Relaxed crystal structures

K2MnPdF6 (P4/m), relaxed in r2SCAN+U:
{"group": "P4/m", "cell": {"a": 5.908, "c": 4.268}, "sites": [["K", "2f", 0, 0.5, 0.5], ["Mn", "1a", 0, 0, 0], ["Pd", "1c", 0.5, 0.5, 0], ["F", "1b", 0, 0, 0.5], ["F", "1d", 0.5, 0.5, 0.5], ["F", "4j", 0.201, 0.2838, 0]]}

Tl2MnPdF6 (Fm-3m), relaxed in r2SCAN+U:
{"group": "Fm-3m", "cell": {"a": 8.531}, "sites": [["Tl", "8c", 0.25, 0.25, 0.25], ["Mn", "4a", 0, 0, 0], ["Pd", "4b", 0.5, 0.5, 0.5], ["F", "24e", 0.2424, 0, 0]]}

Tl2MnPdF6 (I4/mmm), relaxed in r2SCAN+U:
{"group": "I4/mmm", "cell": {"a": 5.782, "c": 9.741}, "sites": [["Tl", "4d", 0, 0.5, 0.25], ["Mn", "2a", 0, 0, 0], ["Pd", "2b", 0, 0, 0.5], ["F", "8h", 0.255, 0.255, 0], ["F", "4e", 0, 0, 0.2052]]}
